Relaxed point defects in TmCl3I3Cu3 (P-31m)

Each is one defect in a periodic cell, named by the atoms that it adds and removes. Nearby atoms may have rearranged, and its site needn't be the most stable one. Unless it was free, the lattice is the bulk crystal's, which may come from another functional.

One interstitial H atom (Cl18Cu18HI18Tm6, charge +1), loosely relaxed in r2SCAN+rVV10:
61
Lattice="10.4462 6.0311 0 0 12.0622 0 0 0 13.1802" pbc="T T T"
Tm 3.483 2.018 0.007
Tm 3.491 10.05 0.005
Cl 2.162 3.773 1.44
Cl 6.08 6.027 1.408
Cl 2.167 8.294 1.428
Cl 9.16 8.271 1.398
Cl 5.681 9.826 1.421
Cl 2.581 12.059 1.429
Cl 9.519 12.06 1.372
Cl 5.688 14.301 1.411
Cl 9.158 15.861 1.4
I 1.131 6.036 4.531
I 4.693 4.018 4.569
I 4.682 8.036 4.582
I 8.105 10.064 4.644
I 8.108 14.049 4.622
I 1.157 2.07 4.729
I 8.156 6.031 4.654
I 1.154 9.996 4.704
I 4.577 12.06 4.711
Cu 2.418 4.178 5.794
Cu 2.395 7.928 5.819
Cu 5.777 6.034 5.906
Cu 5.806 10.039 5.936
Cu 2.262 12.058 5.903
Cu 9.305 12.064 5.912
Cu 5.811 14.092 5.926
Cu 9.199 16.076 5.937
Cu 9.207 8.048 5.951
H 0.883 12.06 6.774
Cu 4.611 3.996 7.171
Cu 1.169 6.024 7.152
Cu 7.984 6.019 7.245
Cu 4.611 8.066 7.178
Cu 8.155 10.06 7.231
Cu 8.162 14.063 7.212
Cu 1.056 1.628 7.349
Cu 1.072 10.404 7.325
Cu 4.787 12.067 7.279
I 2.243 3.91 8.358
I 2.241 8.136 8.379
I 5.661 6.037 8.495
I 5.856 10.012 8.523
I 9.308 12.068 8.497
I 5.863 14.125 8.511
I 9.247 16.132 8.536
I 9.228 8 8.552
I 2.579 12.052 8.754
Cl 1.312 2.252 11.719
Cl 4.764 3.799 11.746
Cl 0.925 6.032 11.732
Cl 7.844 6.032 11.714
Cl 4.758 8.271 11.74
Cl 1.318 9.819 11.727
Cl 8.259 9.826 11.726
Cl 8.256 14.311 11.713
Cl 4.432 12.065 11.79
Tm 0.002 4.023 13.146
Tm 10.441 14.073 13.144
Tm 6.968 4.022 13.154
Tm 6.96 8.043 13.157

One interstitial H atom (Cl18Cu18HI18Tm6, charge -1), loosely relaxed in r2SCAN+rVV10:
61
Lattice="10.4462 6.0311 0 0 12.0622 0 0 0 13.1802" pbc="T T T"
Tm 10.282 9.982 0.015
Tm 10.281 14.049 0.019
Cl 2 3.552 1.372
Cl 5.83 5.986 1.408
Cl 8.93 8.207 1.408
Cl 2.003 8.416 1.373
Cl 5.422 9.694 1.449
Cl 8.935 15.833 1.405
Cl 9.411 12.015 1.456
Cl 5.419 14.335 1.463
Cl 2.73 12.011 1.741
I 1.209 6.053 4.64
I 8.16 6.061 4.647
I 1.214 2.021 4.701
I 4.677 4.044 4.676
I 4.68 8.076 4.675
I 1.203 10.099 4.69
I 8.158 10.079 4.668
I 4.711 12.09 4.722
I 8.159 14.102 4.668
Cu 5.84 6.068 5.935
Cu 2.363 8.072 5.94
Cu 9.324 8.074 5.943
Cu 9.335 12.1 5.931
Cu 9.321 16.129 5.949
Cu 2.366 4.064 5.97
Cu 5.849 10.08 6
Cu 2.394 12.094 6.01
Cu 5.852 14.123 5.995
Cu 1.201 6.061 7.23
Cu 8.148 6.062 7.237
Cu 1.205 2.028 7.274
Cu 4.678 4.05 7.263
Cu 4.683 8.083 7.258
Cu 1.202 10.092 7.267
Cu 8.163 10.08 7.251
Cu 4.694 12.095 7.29
Cu 8.166 14.113 7.253
I 2.355 4.069 8.544
I 5.833 6.073 8.525
I 2.359 8.071 8.522
I 9.319 8.07 8.529
I 9.326 12.103 8.52
I 9.321 16.135 8.534
I 5.856 10.089 8.575
I 2.375 12.099 8.606
I 5.857 14.118 8.567
Cl 1.062 2.316 11.622
Cl 1.054 9.659 11.626
Cl 4.562 3.648 11.714
Cl 4.566 8.326 11.7
Cl 0.738 5.986 11.798
Cl 7.617 5.978 11.764
Cl 8.076 9.778 11.766
Cl 8.077 14.256 11.767
Cl 5.056 12.017 12.074
H 2.426 12.002 12.27
Tm 3.258 10.304 13.007
Tm 3.259 13.725 13.01
Tm 6.695 3.937 13.176
Tm 6.698 8.026 13.166

One interstitial H atom (Cl18Cu18HI18Tm6, atomic moments summing to 0.8 μB), relaxed in r2SCAN+rVV10:
61
Lattice="10.4462 6.0311 0 0 12.0622 0 0 0 13.1802" pbc="T T T"
Tm 3.509 10.051 0.012
Tm 3.501 14.075 0.009
Cl 2.214 3.828 1.4
Cl 6.095 6.024 1.416
Cl 2.219 8.229 1.383
Cl 9.178 8.267 1.401
Cl 2.543 12.06 1.4
Cl 9.524 12.059 1.382
Cl 5.687 14.332 1.439
Cl 9.172 15.86 1.404
Cl 5.681 9.793 1.454
I 1.123 6.046 4.512
I 1.131 2.151 4.628
I 4.713 4.035 4.572
I 4.693 8.018 4.588
I 1.127 9.929 4.562
I 8.076 14.044 4.627
I 8.19 6.038 4.681
I 8.084 10.06 4.663
I 4.547 12.054 4.732
Cu 2.151 12.062 5.722
Cu 2.422 4.182 5.767
Cu 2.386 7.959 5.789
Cu 5.826 6.035 5.913
Cu 5.776 10.062 5.95
Cu 9.312 12.066 5.895
Cu 5.773 14.068 5.929
Cu 9.298 16.05 5.923
Cu 9.308 8.068 5.978
H 0.795 12.028 6.695
Cu 1.198 6.037 7.132
Cu 4.612 3.995 7.174
Cu 4.613 8.07 7.182
Cu 8.144 10.055 7.239
Cu 8.142 14.059 7.205
Cu 8.035 6.03 7.264
Cu 1.078 10.487 7.325
Cu 4.524 12.062 7.314
Cu 1.043 1.496 7.369
I 2.237 3.914 8.325
I 2.238 8.164 8.343
I 5.674 6.04 8.495
I 5.832 10.041 8.515
I 9.318 12.07 8.478
I 5.841 14.1 8.494
I 9.228 16.104 8.526
I 9.222 8.022 8.577
I 2.524 12.067 8.993
Cl 4.789 3.787 11.746
Cl 0.909 6.031 11.722
Cl 7.856 6.032 11.727
Cl 4.783 8.28 11.742
Cl 8.26 14.296 11.733
Cl 1.315 2.254 11.752
Cl 1.319 9.819 11.763
Cl 8.26 9.843 11.753
Cl 4.59 12.061 11.92
Tm 0.016 4.028 13.161
Tm 0.008 8.036 13.157
Tm 6.976 8.043 13.168
Tm 6.983 16.082 13.162
